Relaxed structures from a DFT study of these cases:
- bulk wurtzite Al0.67Sc0.33N; ordered alloy with zigzag chains of the rarer cation, stress-free
- bulk bcc Mo; stress-free
- a shorted capacitor of wurtzite Al0.67Sc0.33N (0001) between Mo(110) electrodes; 8 cation planes thick, ordered alloy with zigzag chains of the rarer cation, bcc Mo strained to fit the film, abrupt single-domain model

They can include metastable forms, forms that only their symmetry keeps from distorting, and reference structures, such as a clean host or a free molecule. Many lattices were held, and may come from another functional. Learned potentials proposed many of the starting structures, and made any amorphous part.

A periodic stack of film and electrode (48 Al, 60 Mo, 78 N and 24 Sc atoms), relaxed in r2SCAN+rVV10 with its third lattice vector free:
210
Lattice="5.6364 0 0 -2.8182 14.7152 0 0.2249 -0.2664 31.9751" pbc="T T T"
Al -0.033 6.533 0.007
N 2.897 1.802 1.793
N 0.039 3.095 1.817
N 3.025 11.638 1.801
N 0.178 12.855 1.781
N 0.088 6.629 1.872
N 2.9 7.956 1.851
N 5.479 0.012 2.037
N -0.11 9.767 2.032
N 2.622 4.863 2.062
Sc 2.001 9.804 2.286
Sc -0.859 14.665 2.262
Sc 4.709 4.886 2.382
Al -0.945 8.092 2.441
Al 1.925 13.02 2.44
Al 4.652 1.667 2.469
Al 1.82 3.193 2.461
Al 1.851 6.548 2.492
Al -0.872 11.457 2.454
N 4.584 1.765 4.33
N 1.754 3.071 4.327
N -1.018 7.998 4.32
N -0.985 11.564 4.318
N 1.826 12.903 4.309
N 1.791 6.656 4.36
N -0.772 14.673 4.439
N -0.812 4.878 4.524
N 2.066 9.79 4.455
Sc 5.599 -0.018 4.809
Sc -0.02 9.772 4.812
Al 2.81 1.633 4.929
Sc 2.732 4.861 4.858
Al 0.005 6.557 4.946
Al 2.844 8.112 4.927
Al 2.866 11.457 4.92
Al 0.043 13.015 4.919
Al -0.013 3.198 4.951
N 2.888 1.738 6.808
N 0.072 3.099 6.821
N 0.083 6.657 6.822
N 2.909 8.014 6.81
N 2.925 11.56 6.799
N 0.105 12.913 6.798
N 5.505 -0.025 6.965
N 2.663 4.871 6.998
N -0.119 9.781 6.969
Sc -0.887 4.883 7.349
Sc 1.941 -0.042 7.36
Al 4.677 1.641 7.408
Al 1.855 3.191 7.42
Al 1.868 6.563 7.415
Al -0.944 8.116 7.414
Sc 1.954 9.79 7.36
Al -0.928 11.455 7.402
Al 1.886 13.011 7.401
N 4.602 1.745 9.284
N 1.782 3.096 9.294
N 1.798 6.661 9.294
N -1.02 8.017 9.292
N -1.007 11.552 9.283
N 1.81 12.91 9.281
N 2.019 -0.041 9.512
N -0.808 4.885 9.503
N 2.03 9.788 9.519
Sc 5.561 -0.025 9.855
Al 2.826 1.656 9.9
Al 0.001 3.192 9.899
Sc 2.736 4.877 9.851
Al 0.017 6.572 9.901
Al 2.842 8.096 9.917
Sc -0.06 9.781 9.869
Al 2.854 11.475 9.909
Al 0.034 12.988 9.904
N 2.903 1.762 11.767
N 0.078 3.091 11.77
N 0.103 6.677 11.772
N 2.929 7.987 11.793
N 2.949 11.582 11.784
N 0.129 12.881 11.777
N 5.488 -0.019 12.011
N 2.661 4.876 12.019
N -0.127 9.776 12.034
Sc 1.973 -0.043 12.268
Sc -0.854 4.893 12.287
Sc 1.994 9.788 12.3
Al 4.665 1.672 12.406
Al 1.845 3.175 12.4
Al 1.857 6.576 12.424
Al -0.941 8.083 12.436
Al -0.924 11.475 12.431
Al 1.889 12.993 12.426
N 4.565 1.785 14.282
N 1.743 3.057 14.273
N 1.772 6.681 14.305
N -1.018 7.977 14.317
N -0.986 11.585 14.309
N 1.829 12.888 14.309
N 2.062 -0.046 14.376
N -0.769 4.91 14.412
N 2.098 9.783 14.427
Sc 5.612 0 14.708
Sc 2.762 4.859 14.684
Sc -0.001 9.773 14.723
Al 2.788 1.623 14.886
Al -0.032 3.231 14.88
Al 2.84 8.1 14.914
Al 2.878 11.444 14.923
Al 0.046 13.04 14.91
Al 0.012 6.548 14.969
N 2.663 4.808 16.747
N 5.528 0.028 16.805
N 2.791 1.7 16.786
N -0.031 3.148 16.761
N 2.886 7.977 16.801
N -0.053 9.777 16.812
N 2.965 11.523 16.828
N 0.129 12.985 16.808
N 0.069 6.65 16.928
Al 4.624 1.63 17.285
Al 1.777 3.235 17.282
Al -0.827 11.43 17.326
Al 1.961 13.071 17.313
Sc 4.638 4.879 17.436
Al 1.931 6.438 17.374
Al -0.962 8.219 17.387
Sc 1.95 9.749 17.405
Sc 1.872 -0.034 17.467
N 4.43 1.708 19.168
N 1.485 3.336 19.165
N 2.452 6.021 19.206
N -1.433 8.829 19.196
N -0.463 11.503 19.186
N 2.287 13.138 19.17
Mo 2.927 2.495 20.285
Mo -1.852 12.377 20.342
Mo 4.728 0.058 20.409
Mo 0.965 4.925 20.372
Mo 0.077 9.905 20.374
Mo 0.156 2.443 20.53
Mo 3.888 5.066 20.482
Mo -0.792 7.415 20.481
Mo 1.836 7.412 20.503
Mo 2.791 9.76 20.456
Mo 0.952 12.33 20.523
Mo 1.949 0.071 20.726
Mo -0.928 11.079 22.644
Mo 1.924 11.093 22.646
Mo 1.003 1.286 22.711
Mo 3.87 1.305 22.722
Mo 1.99 3.738 22.665
Mo 4.767 3.731 22.652
Mo 0.101 6.182 22.717
Mo 2.877 6.181 22.652
Mo 0.961 8.636 22.706
Mo 3.806 8.634 22.651
Mo 0.056 13.547 22.701
Mo 2.835 13.53 22.716
Mo 1.958 0.061 24.947
Mo 4.757 0.054 24.937
Mo 0.097 2.509 24.929
Mo 2.898 2.499 24.923
Mo 1.031 4.962 24.916
Mo 3.854 4.957 24.93
Mo -0.902 7.387 24.89
Mo 1.942 7.418 24.9
Mo 0.037 9.852 24.87
Mo 2.861 9.865 24.911
Mo -1.855 12.322 24.898
Mo 0.973 12.294 24.905
Mo 2.953 6.17 27.134
Mo 0.955 8.622 27.094
Mo 3.771 8.644 27.07
Mo -0.954 11.101 27.074
Mo 0.007 13.515 27.143
Mo 2.849 13.522 27.13
Mo 1.039 1.271 27.187
Mo 3.847 1.279 27.173
Mo 4.834 3.714 27.173
Mo 2.012 3.753 27.185
Mo 0.125 6.192 27.159
Mo 1.86 11.071 27.172
Mo 4.675 0.143 29.244
Mo -0.336 10.064 29.195
Mo 4.101 4.906 29.299
Mo 2.076 7.339 29.271
Mo 0.954 12.297 29.327
Mo 1.922 -0.148 29.39
Mo 0.298 2.404 29.365
Mo 2.94 2.54 29.397
Mo 1.01 5.016 29.391
Mo -0.868 7.587 29.4
Mo 2.485 9.628 29.484
Mo -2.068 12.292 29.452
N -0.686 11.36 31.039
N 4.65 1.584 31.066
N 1.783 2.735 31.227
N 2.124 12.649 31.219
N 1.937 6.376 31.256
N -0.788 7.716 31.456
N -0.677 4.654 31.559
N 2.355 9.55 31.699
N -0.6 14.404 31.709
Sc 5.79 -0.206 31.835
Sc 0.247 9.488 31.821
Al 2.942 1.373 31.913
Sc 2.863 4.573 31.862
Al 3.061 7.81 31.945
Al 3.158 11.211 31.934
Al 0.303 12.781 31.905
Al 0.064 2.978 31.953

A periodic stack of film and electrode (48 Al, 60 Mo, 78 N and 24 Sc atoms), relaxed in r2SCAN+rVV10 with its third lattice vector free:
210
Lattice="5.6364 0 0 -2.8182 14.7152 0 2.0811 2.9015 32.0064" pbc="T T T"
Al -0.117 6.495 -0.001
Al 2.922 11.508 0.013
Al 2.788 1.621 0.083
Al 0.02 13.034 0.08
N -0.788 14.676 0.057
N 0.094 3.021 1.764
N -0.021 6.682 1.845
N 2.758 8.054 1.772
N 2.94 1.861 1.9
N 2.54 4.942 1.945
N 2.944 11.591 1.864
N 0.108 12.815 1.934
N -0.234 9.755 1.963
N 2.626 14.684 2.092
Sc 4.66 4.827 2.194
Sc 1.847 9.847 2.319
Sc -0.889 14.689 2.263
Al 1.824 3.245 2.43
Al 1.756 6.597 2.429
Al -1.079 8.115 2.408
Al 4.691 1.651 2.478
Al -0.959 11.426 2.502
Al 1.872 13.008 2.485
N 4.593 1.776 4.345
N 1.752 3.132 4.311
N 1.713 6.687 4.304
N -1.122 8.007 4.29
N -1.048 11.525 4.373
N 1.783 12.897 4.361
N 4.775 4.878 4.454
N 1.956 9.799 4.498
N -0.806 14.693 4.547
Sc 2.707 4.911 4.807
Sc 2.741 14.699 4.792
Al 2.802 1.676 4.899
Al -0.027 3.231 4.91
Al -0.073 6.553 4.87
Al 2.752 8.12 4.907
Sc -0.116 9.748 4.87
Al 2.798 11.452 4.943
Al -0.008 13.005 4.917
N 2.872 1.788 6.788
N 0.051 3.125 6.793
N 0.022 6.667 6.765
N 2.845 8.017 6.79
N 2.867 11.557 6.822
N 0.053 12.902 6.805
N 2.626 4.903 6.98
N -0.191 9.775 7.031
N 2.639 14.701 6.995
Sc 4.71 4.887 7.296
Sc 1.899 9.791 7.328
Sc -0.901 14.706 7.251
Al 4.65 1.672 7.373
Al 1.827 3.219 7.383
Al 1.799 6.571 7.372
Al 4.621 8.094 7.396
Al -0.99 11.473 7.401
Al 1.831 13.019 7.382
N 4.574 1.773 9.263
N 1.753 3.117 9.27
N 1.725 6.672 9.256
N 4.545 7.994 9.275
N -1.07 11.575 9.285
N 1.75 12.92 9.267
N 4.79 4.884 9.469
N 1.972 9.791 9.501
N -0.827 14.707 9.451
Sc 2.722 14.704 9.739
Sc 2.703 4.897 9.771
Sc -0.13 9.783 9.765
Al 2.797 1.67 9.853
Al 5.611 3.209 9.864
Al -0.042 6.56 9.868
Al 2.772 8.095 9.869
Al 2.785 11.485 9.864
Al -0.027 13.028 9.853
N 2.876 1.771 11.742
N 5.693 3.111 11.749
N 0.041 6.66 11.745
N 2.852 7.99 11.746
N 2.857 11.588 11.742
N 0.045 12.929 11.738
N 2.644 14.701 11.937
N 2.632 4.894 11.955
N -0.207 9.787 11.958
Sc 1.906 9.791 12.197
Sc -0.909 14.71 12.241
Al 4.655 1.664 12.332
Al 1.835 3.209 12.341
Sc 4.721 4.883 12.259
Al 4.625 8.088 12.337
Al -1.004 11.493 12.322
Al 1.82 13.03 12.332
Al 1.808 6.564 12.358
N 4.593 1.761 14.212
N 1.77 3.109 14.223
N 1.718 6.671 14.245
N 4.543 7.975 14.214
N 4.548 11.603 14.199
N 1.732 12.927 14.216
N 1.991 9.786 14.366
N 4.804 4.88 14.453
N -0.824 14.721 14.453
Sc -0.119 9.787 14.604
Sc 2.707 4.897 14.731
Sc 2.717 14.693 14.722
Al 2.827 1.684 14.82
Al 5.629 3.199 14.821
Al 2.775 8.112 14.806
Al 2.77 11.471 14.78
Al -0.042 13.017 14.814
Al 5.585 6.569 14.863
N 2.955 1.802 16.712
N 5.729 3.076 16.693
N 2.841 8.008 16.705
N -0.219 9.785 16.704
N 2.831 11.567 16.66
N 0.025 12.895 16.71
N 5.64 6.693 16.779
N 2.581 4.902 16.892
N 2.659 14.673 16.913
Sc 1.847 9.796 17.18
Al 4.618 11.398 17.232
Sc -0.879 14.723 17.189
Al 4.734 1.637 17.345
Al 1.864 3.209 17.311
Sc 4.697 4.849 17.269
Al 1.798 6.572 17.318
Al 4.615 8.194 17.306
Al 1.814 13.018 17.3
Mo 2.007 4.867 19.693
Mo 2.812 14.663 19.655
Mo 5.721 7.237 19.808
Mo 2.934 7.403 19.835
Mo 3.759 2.437 19.899
Mo 6.582 2.463 19.858
Mo 3.857 9.833 19.879
Mo 1.985 12.169 19.908
Mo 4.786 12.269 19.894
Mo 0.956 9.765 19.95
Mo 0.055 14.687 19.985
Mo 4.781 4.836 20.056
Mo 1.046 6.101 22.034
Mo 3.795 6.098 22.046
Mo 1.937 8.542 22.017
Mo 1.028 13.472 22.043
Mo 3.8 13.466 22.034
Mo -0.92 15.899 22.022
Mo 1.96 15.929 22.034
Mo 2.845 3.63 22.07
Mo 5.724 3.648 22.081
Mo 4.75 8.521 22.055
Mo 0.064 11.009 22.057
Mo 2.902 10.996 22.066
Mo 3.788 9.786 24.238
Mo 0.08 14.685 24.226
Mo 3.833 2.408 24.29
Mo 6.643 2.416 24.318
Mo 1.978 4.881 24.315
Mo 4.765 4.861 24.288
Mo 2.839 7.311 24.31
Mo 5.712 7.317 24.266
Mo 0.982 9.778 24.27
Mo 1.913 12.217 24.257
Mo 4.741 12.224 24.275
Mo 2.878 14.703 24.261
Mo 4.702 8.61 26.395
Mo 0.996 13.448 26.406
Mo 3.736 13.453 26.421
Mo -0.801 15.804 26.444
Mo 5.795 3.604 26.478
Mo 3.865 6.122 26.514
Mo 2.858 11.021 26.464
Mo 2.918 3.658 26.584
Mo 6.567 6.072 26.598
Mo 1.951 8.68 26.609
Mo 5.646 11 26.55
Mo 1.941 15.901 26.64
N 4.493 14.438 28.149
N 3.334 5.017 28.273
Mo 2.865 7.114 28.605
Mo 5.618 8.039 28.563
Mo 4.688 12.322 28.647
Mo 1.888 12.393 28.552
N 6.621 6.284 28.704
Mo 4.076 16.629 28.658
Mo 4.386 3.082 28.761
N 1.843 8.893 28.798
N 2.21 15.845 28.85
Mo 3.709 9.822 29.032
Mo 7.157 4.367 29.127
Mo 0.611 14.62 29.137
Mo 4.871 5.582 29.536
Mo 0.83 10.477 29.522
N 2.658 2.826 29.775
Mo 3.351 14.332 29.863
N 6.524 4.723 31.145
N 3.63 9.688 31.194
N 1.134 14.524 31.244
N 3.834 5.94 31.27
N 0.84 10.823 31.42
N 3.841 15.756 31.408
N 4.01 12.86 31.585
N 1.148 7.75 31.826
Sc 4.736 7.89 31.758
Sc 1.918 12.637 31.801
Sc 4.852 17.568 31.788
Al 2.005 6.109 31.905
Al 4.668 11.103 31.887
